Relaxed structures: R-3c Ga2O3(0001) on R-3 ZnGeO3(0001)

1 cell of Ga2O3(0001) on 1 of ZnGeO3(0001), with [2-1-10] along [1-210]; the film is strained by −0.4% and −0.4% in the plane and +0.4% along its normal. The learned potential PET-MAD placed the film on the substrate, for up to three pairs of terminations. DFT then relaxed up to 6 Å on each side of the interface, with the rest of the substrate held and the rest of the film rigid, and the same atoms of each slab alone.

The strained slab of R-3c Ga2O3(0001) alone (16 Ga and 24 O atoms), relaxed in r2SCAN+rVV10:
40
Lattice="4.9655 0 0 -2.4827 4.3002 0 0 0 30.24" pbc="T T F"
Ga -0.005 2.867 7.151
O 1.541 0.065 7.255
O 4.131 1.307 7.255
O 1.76 2.929 7.255
Ga 2.477 1.433 8.15
Ga 4.96 0 8.5
O 3.25 0.104 9.499
O 0.939 1.429 9.499
O 3.242 2.768 9.498
Ga -0.005 2.867 10.369
Ga 2.477 1.434 10.914
O -0.766 1.563 11.756
O 1.505 2.861 11.756
O -0.755 4.179 11.755
Ga 4.96 0.001 12.58
Ga -0.005 2.868 13.164
O 3.452 0.001 13.994
O 0.749 1.306 13.995
O 3.231 2.995 13.994
Ga 2.478 1.434 14.826
Ga 4.96 0.001 15.408
O 1.723 0.129 16.24
O 3.986 1.433 16.24
O 1.724 2.741 16.24
Ga -0.005 2.868 17.07
Ga 2.478 1.434 17.654
O 0.749 1.562 18.484
O -1.514 2.868 18.484
O 0.749 4.173 18.485
Ga 4.96 0.001 19.321
Ga -0.006 2.867 19.88
O 1.531 0.007 20.741
O 4.186 1.327 20.74
O 1.715 2.968 20.739
Ga 2.477 1.434 21.74
Ga 2.477 4.3 22.09
O 3.306 0.126 22.989
O 0.93 1.371 22.988
O 3.197 2.804 22.988
Ga -0.005 2.867 23.133
